Relaxed crystal structures

Y2BeB3 (Pmm2), relaxed in r2SCAN:
{"group": "Pmm2", "cell": {"a": 3.378, "b": 3.893, "c": 6.014}, "sites": [["Y", "1a", 0, 0, 0.985], ["Y", "1c", 0.5, 0, 0.5026], ["Be", "1b", 0, 0.5, 0.3232], ["B", "1b", 0, 0.5, 0.6736], ["B", "1d", 0.5, 0.5, 0.833], ["B", "1d", 0.5, 0.5, 0.1329]]}

YScB4 (Pmmm), relaxed in r2SCAN:
{"group": "Pmmm", "cell": {"a": 3.22, "b": 5.603, "c": 3.704}, "sites": [["Y", "1a", 0, 0, 0], ["Sc", "1f", 0.5, 0.5, 0], ["B", "2n", 0, 0.3407, 0.5], ["B", "2p", 0.5, 0.1778, 0.5]]}

Y2ScB2N3 (Cmmm), relaxed in r2SCAN:
{"group": "Cmmm", "cell": {"a": 3.32, "b": 16.389, "c": 3.444}, "sites": [["Sc", "2a", 0, 0, 0], ["Y", "4j", 0, 0.3561, 0.5], ["B", "4i", 0, 0.224, 0], ["N", "4i", 0, 0.1326, 0], ["N", "2c", 0.5, 0, 0.5]]}

YSc2B2N3 (Cmmm), relaxed in PBEsol:
{"group": "Cmmm", "cell": {"a": 3.23, "b": 16.583, "c": 3.264}, "sites": [["Y", "2a", 0, 0, 0], ["Sc", "4j", 0, 0.3533, 0.5], ["B", "4i", 0, 0.2257, 0], ["N", "4i", 0, 0.1371, 0], ["N", "2c", 0.5, 0, 0.5]]}
